Relaxed structures from a DFT study of Si at the Σ9 (114)[1-10] symmetric tilt grain boundary in bcc Mo

They can include metastable forms and reference structures, such as a clean host or a free molecule. Learned potentials proposed many of the starting structures, and made any amorphous part.

A periodic cell (143 Mo and 1 Si atoms), relaxed in r2SCAN with the first 20 atoms held:
144
Lattice="8.9117 0 0 0 9.4523 0 0 0 27.2938" pbc="T T T"
Mo 1.114 3.699 0.082
Mo 5.57 3.699 0.082
Mo 3.342 8.425 0.082
Mo 7.798 8.425 0.082
Mo 1.114 1.07 0.304
Mo 5.57 1.07 0.304
Mo 3.342 5.796 0.304
Mo 7.798 5.796 0.304
Mo 3.342 3.192 1.466
Mo 7.798 3.192 1.466
Mo 1.114 7.918 1.466
Mo 5.57 7.918 1.466
Mo 3.342 0.528 25.355
Mo 7.798 0.528 25.355
Mo 1.114 5.255 25.355
Mo 5.57 5.255 25.355
Mo 3.342 3.078 26.033
Mo 7.798 3.078 26.033
Mo 1.114 7.804 26.033
Mo 5.57 7.804 26.033
Mo 3.343 0.62 2.095
Mo 7.799 0.62 2.094
Mo 1.114 5.346 2.092
Mo 5.572 5.345 2.092
Mo 1.116 2.653 2.867
Mo 5.571 2.653 2.867
Mo 3.344 7.376 2.859
Mo 7.8 7.379 2.863
Mo 1.118 0.05 3.564
Mo 5.571 0.05 3.563
Mo 3.344 4.773 3.571
Mo 7.8 4.775 3.565
Mo 3.344 2.117 4.355
Mo 7.8 2.115 4.356
Mo 1.116 6.839 4.355
Mo 5.571 6.839 4.355
Mo 1.118 4.234 5.056
Mo 5.571 4.233 5.057
Mo 3.345 8.961 5.059
Mo 7.8 8.963 5.055
Mo 1.116 1.603 5.824
Mo 5.572 1.603 5.824
Mo 3.345 6.322 5.82
Mo 7.8 6.329 5.821
Mo 7.8 3.711 6.541
Mo 1.117 8.434 6.536
Mo 5.571 8.434 6.535
Mo 3.344 3.699 6.56
Mo 3.344 1.064 7.317
Mo 7.8 1.065 7.332
Mo 1.118 5.788 7.336
Mo 5.569 5.788 7.336
Mo 1.118 3.175 8.037
Mo 5.57 3.175 8.037
Mo 3.344 7.884 8.028
Mo 7.8 7.901 8.034
Mo 1.108 0.54 8.783
Mo 5.58 0.541 8.782
Mo 3.344 5.264 8.802
Mo 7.8 5.272 8.791
Mo 7.8 2.672 9.498
Mo 1.113 7.385 9.507
Mo 5.576 7.384 9.506
Mo 3.344 2.632 9.569
Mo 3.346 9.406 10.225
Mo 7.801 0.01 10.306
Mo 1.123 4.726 10.31
Mo 5.566 4.726 10.31
Mo 1.118 2.121 11.002
Mo 5.574 2.121 11.002
Mo 3.345 6.818 11.009
Mo 7.801 6.891 10.999
Mo 7.801 4.179 11.712
Mo 1.158 8.91 11.746
Mo 5.532 8.909 11.747
Mo 3.345 4.085 11.766
Si 3.346 1.399 12.298
Mo 7.802 1.634 12.379
Mo 1.112 6.337 12.38
Mo 5.58 6.335 12.38
Mo 1.149 1.148 13.694
Mo 5.543 1.147 13.693
Mo 3.346 5.733 13.725
Mo 7.802 5.802 13.712
Mo 3.341 8.403 13.829
Mo 7.799 8.47 13.906
Mo 1.042 3.755 14.069
Mo 5.643 3.754 14.069
Mo 3.345 1.643 14.996
Mo 7.799 1.593 15.104
Mo 1.126 6.33 15.105
Mo 5.562 6.33 15.105
Mo 3.344 4.166 15.748
Mo 7.799 4.17 15.745
Mo 1.119 8.905 15.67
Mo 5.568 8.906 15.671
Mo 1.12 2.12 16.499
Mo 5.567 2.121 16.501
Mo 3.344 6.854 16.492
Mo 7.8 6.857 16.486
Mo 3.344 9.444 17.147
Mo 1.115 4.724 17.217
Mo 5.572 4.723 17.217
Mo 7.8 9.439 17.179
Mo 3.344 2.632 17.963
Mo 7.8 2.636 17.987
Mo 1.121 7.375 17.986
Mo 5.567 7.375 17.986
Mo 1.12 0.51 18.674
Mo 5.567 0.511 18.675
Mo 3.343 5.241 18.694
Mo 7.799 5.242 18.693
Mo 3.344 7.863 19.448
Mo 7.8 7.866 19.446
Mo 1.119 3.137 19.459
Mo 5.569 3.137 19.459
Mo 3.344 1.017 20.156
Mo 7.8 1.019 20.162
Mo 1.115 5.753 20.175
Mo 5.572 5.753 20.175
Mo 3.344 3.658 20.956
Mo 7.8 3.66 20.962
Mo 1.116 8.388 20.962
Mo 5.572 8.388 20.962
Mo 1.116 1.541 21.666
Mo 5.571 1.542 21.666
Mo 3.344 6.269 21.67
Mo 7.8 6.27 21.671
Mo 1.116 4.164 22.426
Mo 5.572 4.164 22.426
Mo 3.344 8.89 22.421
Mo 7.799 8.89 22.421
Mo 3.343 2.037 23.141
Mo 7.799 2.036 23.143
Mo 1.115 6.766 23.145
Mo 5.571 6.765 23.146
Mo 3.343 4.691 23.931
Mo 7.8 4.691 23.933
Mo 1.116 9.42 23.933
Mo 5.571 9.42 23.934
Mo 1.116 2.565 24.644
Mo 5.57 2.565 24.643
Mo 3.343 7.291 24.643
Mo 7.799 7.292 24.643

A periodic cell (144 Mo and 1 Si atoms), relaxed in r2SCAN with the first 20 atoms held:
145
Lattice="8.9117 0 0 0 9.4523 0 0 0 27.2938" pbc="T T T"
Mo 1.114 3.699 0.082
Mo 5.57 3.699 0.082
Mo 3.342 8.425 0.082
Mo 7.798 8.425 0.082
Mo 1.114 1.07 0.304
Mo 5.57 1.07 0.304
Mo 3.342 5.796 0.304
Mo 7.798 5.796 0.304
Mo 3.342 3.192 1.466
Mo 7.798 3.192 1.466
Mo 1.114 7.918 1.466
Mo 5.57 7.918 1.466
Mo 3.342 0.528 25.355
Mo 7.798 0.528 25.355
Mo 1.114 5.255 25.355
Mo 5.57 5.255 25.355
Mo 3.342 3.078 26.033
Mo 7.798 3.078 26.033
Mo 1.114 7.804 26.033
Mo 5.57 7.804 26.033
Mo 3.342 0.624 2.079
Mo 7.799 0.624 2.079
Mo 1.115 5.349 2.076
Mo 5.569 5.35 2.077
Mo 1.116 2.656 2.85
Mo 3.343 7.383 2.846
Mo 7.799 7.382 2.845
Mo 5.571 2.656 2.851
Mo 1.116 0.056 3.543
Mo 5.572 0.056 3.544
Mo 3.344 4.782 3.545
Mo 7.799 4.782 3.542
Mo 3.345 2.123 4.332
Mo 7.798 2.123 4.33
Mo 1.116 6.85 4.329
Mo 5.57 6.849 4.333
Mo 1.116 4.246 5.026
Mo 5.572 4.247 5.027
Mo 3.344 8.973 5.031
Mo 7.8 8.972 5.028
Mo 1.116 1.612 5.79
Mo 5.572 1.612 5.796
Mo 3.344 6.342 5.785
Mo 7.799 6.341 5.782
Mo 3.346 3.722 6.502
Mo 7.799 3.724 6.497
Mo 1.117 8.449 6.502
Mo 5.569 8.448 6.503
Mo 3.348 1.079 7.294
Mo 7.797 1.076 7.283
Mo 1.118 5.807 7.282
Mo 5.566 5.806 7.292
Mo 1.117 3.188 7.982
Mo 5.571 3.192 7.991
Mo 3.346 7.918 8.003
Mo 7.793 7.916 7.991
Mo 1.125 0.554 8.741
Mo 3.343 5.296 8.731
Mo 7.795 5.298 8.72
Mo 5.566 0.56 8.766
Mo 7.801 2.656 9.438
Mo 3.341 2.674 9.463
Mo 1.115 7.401 9.467
Mo 5.569 7.404 9.471
Mo 3.357 0.011 10.249
Mo 1.113 4.759 10.222
Mo 5.554 4.757 10.247
Mo 7.803 9.433 10.199
Mo 1.139 2.125 10.931
Mo 5.579 2.143 10.962
Mo 3.334 6.881 10.971
Mo 7.782 6.887 10.965
Mo 7.834 4.201 11.53
Mo 3.28 4.213 11.627
Mo 1.133 8.874 11.671
Mo 5.566 8.915 11.75
Mo 7.893 1.453 12.276
Mo 3.351 1.609 12.354
Mo 1.044 6.357 12.367
Mo 5.538 6.381 12.368
Mo 1.167 0.971 13.725
Mo 5.633 1.124 13.73
Si 7.261 3.269 13.73
Mo 7.726 5.71 13.744
Mo 3.257 5.821 13.735
Mo 4.834 3.75 13.751
Mo 1.136 3.586 13.91
Mo 3.383 8.431 13.935
Mo 7.799 8.351 13.944
Mo 3.355 1.549 15.133
Mo 1.054 6.291 15.127
Mo 5.538 6.298 15.144
Mo 7.888 1.441 15.207
Mo 5.574 8.844 15.713
Mo 3.28 4.152 15.849
Mo 1.127 8.815 15.787
Mo 7.825 4.154 15.953
Mo 5.577 2.084 16.524
Mo 3.336 6.804 16.533
Mo 7.782 6.805 16.546
Mo 1.137 2.059 16.554
Mo 3.355 9.391 17.232
Mo 1.113 4.681 17.266
Mo 5.552 4.679 17.259
Mo 7.802 9.364 17.264
Mo 3.341 2.59 18.037
Mo 1.116 7.322 18.029
Mo 5.569 7.325 18.028
Mo 7.801 2.579 18.058
Mo 1.122 0.469 18.736
Mo 5.569 0.477 18.711
Mo 3.342 5.213 18.761
Mo 7.796 5.215 18.776
Mo 1.117 3.098 19.501
Mo 5.571 3.103 19.495
Mo 3.346 7.831 19.488
Mo 7.793 7.83 19.499
Mo 3.349 0.992 20.2
Mo 7.797 0.989 20.207
Mo 1.118 5.719 20.21
Mo 5.565 5.719 20.207
Mo 3.345 3.632 20.999
Mo 7.798 3.634 21.002
Mo 1.117 8.362 20.993
Mo 5.57 8.361 20.993
Mo 1.116 1.518 21.7
Mo 5.571 1.517 21.695
Mo 3.343 6.251 21.707
Mo 7.799 6.252 21.711
Mo 3.343 8.87 22.446
Mo 7.798 8.87 22.449
Mo 1.116 4.144 22.451
Mo 5.571 4.144 22.451
Mo 3.343 2.022 23.164
Mo 7.797 2.022 23.166
Mo 1.115 6.749 23.165
Mo 5.57 6.75 23.163
Mo 1.114 9.408 23.95
Mo 3.343 4.683 23.95
Mo 7.798 4.682 23.953
Mo 5.571 9.408 23.95
Mo 1.115 2.556 24.66
Mo 5.571 2.557 24.657
Mo 3.343 7.284 24.663
Mo 7.799 7.282 24.664

A periodic cell (143 Mo and 1 Si atoms), relaxed in r2SCAN with the first 20 atoms held:
144
Lattice="8.9117 0 0 0 9.4523 0 0 0 27.2938" pbc="T T T"
Mo 1.114 3.699 0.082
Mo 5.57 3.699 0.082
Mo 3.342 8.425 0.082
Mo 7.798 8.425 0.082
Mo 1.114 1.07 0.304
Mo 5.57 1.07 0.304
Mo 3.342 5.796 0.304
Mo 7.798 5.796 0.304
Mo 3.342 3.192 1.466
Mo 7.798 3.192 1.466
Mo 1.114 7.918 1.466
Mo 5.57 7.918 1.466
Mo 3.342 0.528 25.355
Mo 7.798 0.528 25.355
Mo 1.114 5.255 25.355
Mo 5.57 5.255 25.355
Mo 3.342 3.078 26.033
Mo 7.798 3.078 26.033
Mo 1.114 7.804 26.033
Mo 5.57 7.804 26.033
Mo 3.343 0.627 2.091
Mo 7.799 0.627 2.089
Mo 1.116 5.356 2.089
Mo 5.569 5.355 2.09
Mo 1.115 2.665 2.864
Mo 5.571 2.665 2.864
Mo 3.344 7.394 2.868
Mo 7.799 7.392 2.873
Mo 1.116 0.068 3.561
Mo 5.571 0.069 3.561
Mo 3.343 4.794 3.556
Mo 7.799 4.793 3.557
Mo 1.114 6.865 4.348
Mo 5.571 6.865 4.347
Mo 3.343 2.138 4.356
Mo 7.799 2.139 4.358
Mo 1.115 4.265 5.051
Mo 5.572 4.265 5.052
Mo 3.343 8.99 5.057
Mo 7.799 8.989 5.055
Mo 1.115 1.634 5.822
Mo 5.571 1.634 5.822
Mo 3.343 6.361 5.826
Mo 7.799 6.356 5.837
Mo 3.342 3.747 6.532
Mo 7.798 3.746 6.527
Mo 1.111 8.475 6.536
Mo 5.574 8.475 6.536
Mo 3.342 1.102 7.331
Mo 7.797 1.101 7.329
Mo 1.111 5.839 7.308
Mo 5.573 5.84 7.307
Mo 1.121 3.218 8.023
Mo 5.563 3.219 8.023
Mo 3.342 7.947 8.038
Mo 7.798 7.952 8.036
Mo 1.112 0.595 8.801
Mo 5.571 0.594 8.802
Mo 3.341 5.323 8.78
Mo 7.798 5.313 8.812
Mo 3.342 2.703 9.5
Mo 7.799 2.714 9.484
Mo 1.118 7.447 9.503
Mo 5.567 7.447 9.503
Mo 1.137 4.792 10.244
Mo 5.545 4.792 10.242
Mo 3.342 0.07 10.314
Mo 7.798 0.059 10.32
Mo 1.091 2.218 11.017
Mo 5.596 2.22 11.016
Mo 3.344 6.913 11.01
Mo 7.799 6.883 10.993
Si 7.792 4.217 11.621
Mo 3.342 4.201 11.689
Mo 1.107 8.915 11.729
Mo 5.579 8.915 11.73
Mo 3.344 1.663 12.392
Mo 7.8 1.692 12.394
Mo 1.113 6.336 12.359
Mo 5.577 6.333 12.358
Mo 1.107 1.025 13.728
Mo 5.581 1.026 13.728
Mo 3.345 5.747 13.722
Mo 7.802 5.673 13.704
Mo 7.794 8.329 13.896
Mo 3.342 8.363 13.905
Mo 1.165 3.639 14.03
Mo 5.519 3.64 14.034
Mo 3.341 1.521 15.114
Mo 7.798 1.528 15.12
Mo 5.587 6.249 15.091
Mo 1.099 6.25 15.091
Mo 3.341 4.099 15.741
Mo 1.109 8.816 15.728
Mo 5.574 8.816 15.726
Mo 7.797 4.093 15.753
Mo 1.111 2.054 16.513
Mo 5.571 2.054 16.513
Mo 3.342 6.779 16.498
Mo 7.798 6.777 16.498
Mo 1.114 4.66 17.213
Mo 5.569 4.66 17.213
Mo 3.342 9.377 17.196
Mo 7.797 9.374 17.199
Mo 3.342 2.585 17.998
Mo 7.798 2.584 17.999
Mo 1.114 7.31 17.99
Mo 5.571 7.31 17.99
Mo 1.114 0.46 18.697
Mo 5.569 0.459 18.697
Mo 3.342 5.191 18.697
Mo 7.798 5.19 18.697
Mo 1.115 3.092 19.465
Mo 5.569 3.091 19.465
Mo 3.342 7.815 19.459
Mo 7.798 7.816 19.46
Mo 3.342 0.978 20.173
Mo 7.798 0.978 20.174
Mo 1.115 5.708 20.179
Mo 5.57 5.708 20.179
Mo 3.343 3.625 20.971
Mo 7.798 3.626 20.971
Mo 1.115 8.351 20.968
Mo 5.571 8.351 20.968
Mo 1.114 1.512 21.677
Mo 5.57 1.512 21.677
Mo 3.342 6.24 21.675
Mo 7.798 6.239 21.675
Mo 1.115 4.139 22.431
Mo 5.57 4.139 22.431
Mo 3.342 8.864 22.429
Mo 7.799 8.864 22.429
Mo 3.342 2.018 23.147
Mo 7.798 2.018 23.147
Mo 1.114 6.744 23.149
Mo 5.57 6.745 23.149
Mo 3.343 4.678 23.937
Mo 7.798 4.679 23.937
Mo 1.114 9.404 23.936
Mo 5.571 9.404 23.935
Mo 1.115 2.555 24.647
Mo 5.571 2.555 24.648
Mo 3.343 7.282 24.647
Mo 7.799 7.281 24.648

A periodic cell (144 Mo and 1 Si atoms), relaxed in r2SCAN with the first 20 atoms held:
145
Lattice="8.9117 0 0 0 9.4523 0 0 0 27.2938" pbc="T T T"
Mo 1.114 3.699 0.082
Mo 5.57 3.699 0.082
Mo 3.342 8.425 0.082
Mo 7.798 8.425 0.082
Mo 1.114 1.07 0.304
Mo 5.57 1.07 0.304
Mo 3.342 5.796 0.304
Mo 7.798 5.796 0.304
Mo 3.342 3.192 1.466
Mo 7.798 3.192 1.466
Mo 1.114 7.918 1.466
Mo 5.57 7.918 1.466
Mo 3.342 0.528 25.355
Mo 7.798 0.528 25.355
Mo 1.114 5.255 25.355
Mo 5.57 5.255 25.355
Mo 3.342 3.078 26.033
Mo 7.798 3.078 26.033
Mo 1.114 7.804 26.033
Mo 5.57 7.804 26.033
Mo 3.343 0.633 2.076
Mo 7.798 0.633 2.078
Mo 1.114 5.355 2.078
Mo 5.571 5.355 2.079
Mo 3.344 7.395 2.842
Mo 7.8 7.394 2.848
Mo 1.115 2.67 2.854
Mo 5.572 2.671 2.854
Mo 1.115 0.073 3.543
Mo 5.572 0.073 3.543
Mo 3.344 4.8 3.548
Mo 7.8 4.796 3.549
Mo 3.343 2.145 4.327
Mo 7.799 2.143 4.338
Mo 1.112 6.87 4.331
Mo 5.573 6.87 4.33
Mo 1.114 4.268 5.035
Mo 5.572 4.266 5.036
Mo 3.343 9.002 5.026
Mo 7.799 9.001 5.033
Mo 1.111 1.647 5.798
Mo 5.574 1.647 5.797
Mo 3.343 6.37 5.77
Mo 7.798 6.37 5.793
Mo 3.342 3.751 6.513
Mo 7.799 3.752 6.522
Mo 1.11 8.488 6.502
Mo 5.575 8.488 6.502
Mo 3.342 1.126 7.262
Mo 7.798 1.125 7.313
Mo 1.109 5.846 7.287
Mo 5.575 5.846 7.286
Mo 1.115 3.228 8.012
Mo 5.569 3.228 8.012
Mo 3.341 7.953 7.959
Mo 7.798 7.957 8
Mo 3.342 5.371 8.693
Mo 1.094 0.621 8.756
Mo 5.589 0.621 8.754
Mo 7.798 5.324 8.756
Mo 3.342 2.711 9.477
Mo 7.797 2.72 9.512
Mo 1.099 7.451 9.456
Mo 5.586 7.451 9.456
Mo 3.343 0.039 10.08
Mo 1.076 4.821 10.229
Mo 5.609 4.822 10.227
Mo 7.798 0.086 10.265
Mo 7.798 6.926 10.982
Mo 3.342 7.01 10.972
Mo 1.195 2.2 11.05
Mo 5.491 2.201 11.051
Mo 3.345 4.451 11.437
Mo 7.798 4.216 11.706
Mo 1.079 8.931 11.668
Mo 5.605 8.931 11.666
Mo 7.798 1.657 12.405
Mo 1.105 6.4 12.379
Mo 5.58 6.401 12.379
Si 3.342 0.539 12.453
Mo 3.338 2.885 13.203
Mo 1.122 1.01 13.729
Mo 5.562 1.008 13.728
Mo 3.342 5.664 13.737
Mo 7.796 5.781 13.727
Mo 7.797 8.378 14.015
Mo 0.941 3.636 14.077
Mo 5.736 3.634 14.082
Mo 3.339 8.2 14.239
Mo 1.106 6.205 15.136
Mo 5.574 6.205 15.135
Mo 3.342 1.4 15.177
Mo 7.796 1.479 15.153
Mo 3.34 4.075 15.837
Mo 7.796 4.071 15.808
Mo 1.098 8.778 15.768
Mo 5.583 8.778 15.768
Mo 7.796 6.745 16.543
Mo 1.108 2.008 16.556
Mo 5.573 2.009 16.557
Mo 3.34 6.722 16.556
Mo 1.102 4.613 17.248
Mo 5.579 4.613 17.249
Mo 7.797 9.342 17.249
Mo 3.341 9.325 17.277
Mo 3.341 2.532 18.029
Mo 7.798 2.54 18.035
Mo 1.112 7.262 18.032
Mo 5.571 7.262 18.032
Mo 1.11 0.42 18.731
Mo 5.572 0.42 18.732
Mo 7.797 5.154 18.748
Mo 3.341 5.151 18.75
Mo 1.114 3.052 19.5
Mo 5.569 3.053 19.5
Mo 3.342 7.783 19.497
Mo 7.797 7.784 19.495
Mo 3.342 0.951 20.217
Mo 7.798 0.951 20.212
Mo 1.113 5.677 20.206
Mo 5.57 5.677 20.206
Mo 3.342 3.599 20.993
Mo 7.798 3.6 20.995
Mo 1.114 8.324 20.994
Mo 5.571 8.324 20.995
Mo 1.113 1.489 21.698
Mo 5.571 1.49 21.698
Mo 3.342 6.215 21.707
Mo 7.798 6.219 21.705
Mo 1.114 4.119 22.452
Mo 5.571 4.119 22.451
Mo 3.342 8.845 22.451
Mo 7.798 8.846 22.45
Mo 3.342 2.004 23.166
Mo 7.798 2.004 23.165
Mo 1.113 6.73 23.162
Mo 5.571 6.731 23.163
Mo 3.343 4.667 23.946
Mo 7.799 4.667 23.948
Mo 1.115 9.392 23.948
Mo 5.57 9.393 23.948
Mo 1.115 2.545 24.659
Mo 5.571 2.545 24.658
Mo 3.343 7.27 24.664
Mo 7.799 7.271 24.662

A periodic cell (143 Mo and 1 Si atoms), relaxed in r2SCAN with the first 20 atoms held:
144
Lattice="8.9117 0 0 0 9.4523 0 0 0 27.2938" pbc="T T T"
Mo 1.114 3.699 0.082
Mo 5.57 3.699 0.082
Mo 3.342 8.425 0.082
Mo 7.798 8.425 0.082
Mo 1.114 1.07 0.304
Mo 5.57 1.07 0.304
Mo 3.342 5.796 0.304
Mo 7.798 5.796 0.304
Mo 3.342 3.192 1.466
Mo 7.798 3.192 1.466
Mo 1.114 7.918 1.466
Mo 5.57 7.918 1.466
Mo 3.342 0.528 25.355
Mo 7.798 0.528 25.355
Mo 1.114 5.255 25.355
Mo 5.57 5.255 25.355
Mo 3.342 3.078 26.033
Mo 7.798 3.078 26.033
Mo 1.114 7.804 26.033
Mo 5.57 7.804 26.033
Mo 3.343 0.619 2.092
Mo 7.798 0.619 2.092
Mo 1.114 5.346 2.092
Mo 5.571 5.345 2.093
Mo 1.115 2.654 2.865
Mo 5.571 2.654 2.866
Mo 3.343 7.38 2.866
Mo 7.799 7.38 2.867
Mo 1.115 0.05 3.565
Mo 5.571 0.051 3.563
Mo 3.343 4.777 3.563
Mo 7.799 4.777 3.563
Mo 3.343 2.118 4.354
Mo 7.798 2.118 4.353
Mo 1.115 6.845 4.354
Mo 5.57 6.845 4.353
Mo 1.115 4.24 5.055
Mo 5.571 4.24 5.055
Mo 3.343 8.966 5.057
Mo 7.8 8.966 5.057
Mo 1.115 1.606 5.822
Mo 5.571 1.606 5.823
Mo 3.341 6.333 5.823
Mo 7.8 6.332 5.823
Mo 3.343 3.716 6.535
Mo 7.799 3.716 6.535
Mo 1.115 8.442 6.538
Mo 5.57 8.441 6.537
Mo 3.341 1.068 7.327
Mo 7.799 1.068 7.327
Mo 1.115 5.797 7.324
Mo 5.57 5.796 7.324
Mo 1.114 3.182 8.036
Mo 5.569 3.18 8.034
Mo 3.343 7.906 8.039
Mo 7.797 7.906 8.039
Mo 1.113 0.545 8.8
Mo 5.57 0.549 8.8
Mo 3.344 5.276 8.799
Mo 7.794 5.276 8.798
Mo 3.342 2.666 9.505
Mo 7.798 2.667 9.505
Mo 1.114 7.389 9.514
Mo 5.57 7.393 9.51
Mo 3.342 0.003 10.299
Mo 7.798 0.004 10.299
Mo 1.114 4.734 10.288
Mo 5.57 4.739 10.294
Mo 1.114 2.123 10.995
Mo 5.569 2.135 10.994
Mo 3.34 6.855 11.007
Mo 7.8 6.856 11.006
Mo 3.344 4.158 11.737
Mo 7.798 4.158 11.736
Mo 5.57 8.881 11.745
Mo 1.114 8.89 11.761
Mo 3.355 1.599 12.389
Mo 7.787 1.6 12.389
Mo 1.114 6.319 12.42
Mo 5.571 6.322 12.386
Mo 1.115 3.666 13.455
Mo 3.313 8.376 13.684
Mo 7.821 8.376 13.687
Mo 5.573 1.02 13.759
Mo 1.116 1.051 13.758
Mo 3.34 5.738 13.772
Mo 7.805 5.738 13.772
Mo 5.568 3.655 13.888
Mo 3.336 1.611 15.117
Mo 7.805 1.612 15.117
Mo 5.571 6.322 15.11
Mo 1.115 6.293 15.154
Mo 1.114 8.852 15.735
Mo 3.328 4.152 15.796
Mo 7.811 4.153 15.796
Mo 5.57 8.855 15.765
Mo 1.113 2.135 16.493
Mo 5.57 2.113 16.494
Mo 3.324 6.815 16.516
Mo 7.815 6.814 16.517
Mo 5.569 4.703 17.191
Mo 3.338 9.435 17.189
Mo 7.801 9.435 17.188
Si 1.114 4.713 17.291
Mo 3.317 2.653 17.991
Mo 7.822 2.653 17.992
Mo 1.114 7.372 17.995
Mo 5.57 7.375 17.997
Mo 1.114 0.506 18.699
Mo 5.57 0.53 18.692
Mo 3.361 5.244 18.726
Mo 7.778 5.244 18.725
Mo 1.113 3.12 19.48
Mo 5.57 3.129 19.461
Mo 3.349 7.859 19.46
Mo 7.791 7.859 19.46
Mo 1.114 5.736 20.141
Mo 3.341 1.015 20.166
Mo 7.798 1.015 20.166
Mo 5.57 5.747 20.171
Mo 3.348 3.658 20.971
Mo 7.792 3.659 20.971
Mo 1.114 8.386 20.965
Mo 5.57 8.386 20.968
Mo 1.114 1.541 21.672
Mo 5.569 1.542 21.674
Mo 3.34 6.272 21.68
Mo 7.8 6.272 21.68
Mo 1.114 4.162 22.429
Mo 5.57 4.165 22.426
Mo 3.337 8.89 22.423
Mo 7.802 8.89 22.423
Mo 3.341 2.036 23.144
Mo 7.798 2.036 23.144
Mo 1.115 6.757 23.133
Mo 5.57 6.763 23.139
Mo 3.342 4.693 23.937
Mo 7.799 4.693 23.936
Mo 1.115 9.416 23.938
Mo 5.57 9.417 23.938
Mo 1.115 2.565 24.642
Mo 5.571 2.565 24.646
Mo 3.341 7.29 24.653
Mo 7.801 7.29 24.653

A periodic cell (143 Mo and 1 Si atoms), relaxed in r2SCAN with the first 20 atoms held:
144
Lattice="8.9117 0 0 0 9.4523 0 0 0 27.2938" pbc="T T T"
Mo 1.114 3.699 0.082
Mo 5.57 3.699 0.082
Mo 3.342 8.425 0.082
Mo 7.798 8.425 0.082
Mo 1.114 1.07 0.304
Mo 5.57 1.07 0.304
Mo 3.342 5.796 0.304
Mo 7.798 5.796 0.304
Mo 3.342 3.192 1.466
Mo 7.798 3.192 1.466
Mo 1.114 7.918 1.466
Mo 5.57 7.918 1.466
Mo 3.342 0.528 25.355
Mo 7.798 0.528 25.355
Mo 1.114 5.255 25.355
Mo 5.57 5.255 25.355
Mo 3.342 3.078 26.033
Mo 7.798 3.078 26.033
Mo 1.114 7.804 26.033
Mo 5.57 7.804 26.033
Mo 3.344 0.629 2.088
Mo 7.799 0.628 2.089
Mo 1.114 5.355 2.086
Mo 5.571 5.355 2.086
Mo 1.116 2.667 2.863
Mo 5.572 2.666 2.863
Mo 3.344 7.394 2.861
Mo 7.799 7.394 2.861
Mo 1.116 0.069 3.556
Mo 5.572 0.068 3.559
Mo 3.345 4.795 3.556
Mo 7.8 4.795 3.556
Mo 5.572 6.865 4.348
Mo 3.344 2.139 4.351
Mo 7.8 2.139 4.351
Mo 1.116 6.866 4.352
Mo 1.117 4.267 5.046
Mo 5.572 4.267 5.047
Mo 3.345 8.992 5.052
Mo 7.8 8.992 5.052
Mo 1.117 1.635 5.818
Mo 5.573 1.636 5.815
Mo 3.344 6.364 5.812
Mo 7.801 6.365 5.812
Mo 3.344 3.749 6.526
Mo 7.801 3.749 6.526
Mo 1.116 8.474 6.529
Mo 5.572 8.474 6.532
Mo 3.344 1.101 7.324
Mo 7.8 1.102 7.324
Mo 1.116 5.834 7.327
Mo 5.572 5.837 7.319
Mo 1.116 3.22 8.014
Mo 5.572 3.221 8.018
Mo 3.34 7.949 8.032
Mo 7.804 7.949 8.033
Mo 1.116 0.593 8.795
Mo 5.571 0.591 8.784
Mo 3.346 5.326 8.771
Mo 7.798 5.327 8.771
Mo 3.354 2.712 9.486
Mo 7.791 2.712 9.486
Mo 5.572 7.447 9.507
Mo 1.117 7.45 9.507
Mo 3.34 0.06 10.309
Mo 7.805 0.059 10.31
Mo 1.117 4.785 10.277
Mo 5.573 4.797 10.274
Mo 1.117 2.184 10.969
Mo 5.574 2.181 10.993
Mo 3.345 6.927 10.995
Mo 7.802 6.927 10.996
Mo 3.379 4.223 11.668
Mo 7.768 4.224 11.669
Mo 5.573 8.938 11.72
Mo 1.117 8.972 11.794
Mo 3.36 1.679 12.401
Mo 7.788 1.679 12.402
Mo 1.118 6.397 12.379
Mo 5.573 6.381 12.4
Si 1.119 3.803 13.177
Mo 5.574 1.016 13.734
Mo 3.33 5.715 13.74
Mo 7.818 5.715 13.74
Mo 1.118 1.153 13.757
Mo 5.571 3.625 13.943
Mo 3.314 8.376 13.925
Mo 7.826 8.375 13.927
Mo 3.361 1.514 15.142
Mo 7.783 1.511 15.144
Mo 1.117 6.202 15.123
Mo 5.572 6.253 15.091
Mo 1.115 8.802 15.675
Mo 5.571 8.805 15.74
Mo 3.349 4.088 15.782
Mo 7.794 4.087 15.782
Mo 5.571 2.031 16.523
Mo 1.116 2.055 16.535
Mo 3.338 6.764 16.514
Mo 7.804 6.763 16.513
Mo 5.571 4.636 17.183
Mo 3.34 9.362 17.199
Mo 7.802 9.361 17.2
Mo 1.115 4.642 17.25
Mo 3.349 2.58 18.016
Mo 7.794 2.58 18.016
Mo 1.116 7.301 17.991
Mo 5.571 7.301 17.992
Mo 5.57 0.447 18.706
Mo 1.115 0.456 18.686
Mo 3.341 5.183 18.721
Mo 7.801 5.184 18.72
Mo 1.115 3.079 19.484
Mo 5.571 3.083 19.468
Mo 3.339 7.81 19.466
Mo 7.804 7.81 19.466
Mo 3.343 0.971 20.178
Mo 7.799 0.97 20.178
Mo 1.115 5.702 20.184
Mo 5.571 5.7 20.171
Mo 3.344 3.62 20.98
Mo 7.799 3.62 20.98
Mo 1.116 8.343 20.972
Mo 5.572 8.346 20.97
Mo 1.115 1.503 21.678
Mo 5.571 1.505 21.68
Mo 3.346 6.235 21.683
Mo 7.796 6.235 21.683
Mo 1.116 4.135 22.436
Mo 5.571 4.133 22.435
Mo 3.344 8.859 22.432
Mo 7.799 8.859 22.432
Mo 3.343 2.013 23.15
Mo 7.799 2.013 23.149
Mo 1.115 6.742 23.149
Mo 5.571 6.74 23.148
Mo 3.344 4.677 23.941
Mo 7.798 4.677 23.941
Mo 1.115 9.403 23.939
Mo 5.571 9.401 23.935
Mo 1.115 2.554 24.648
Mo 5.571 2.552 24.65
Mo 3.343 7.28 24.651
Mo 7.8 7.28 24.651
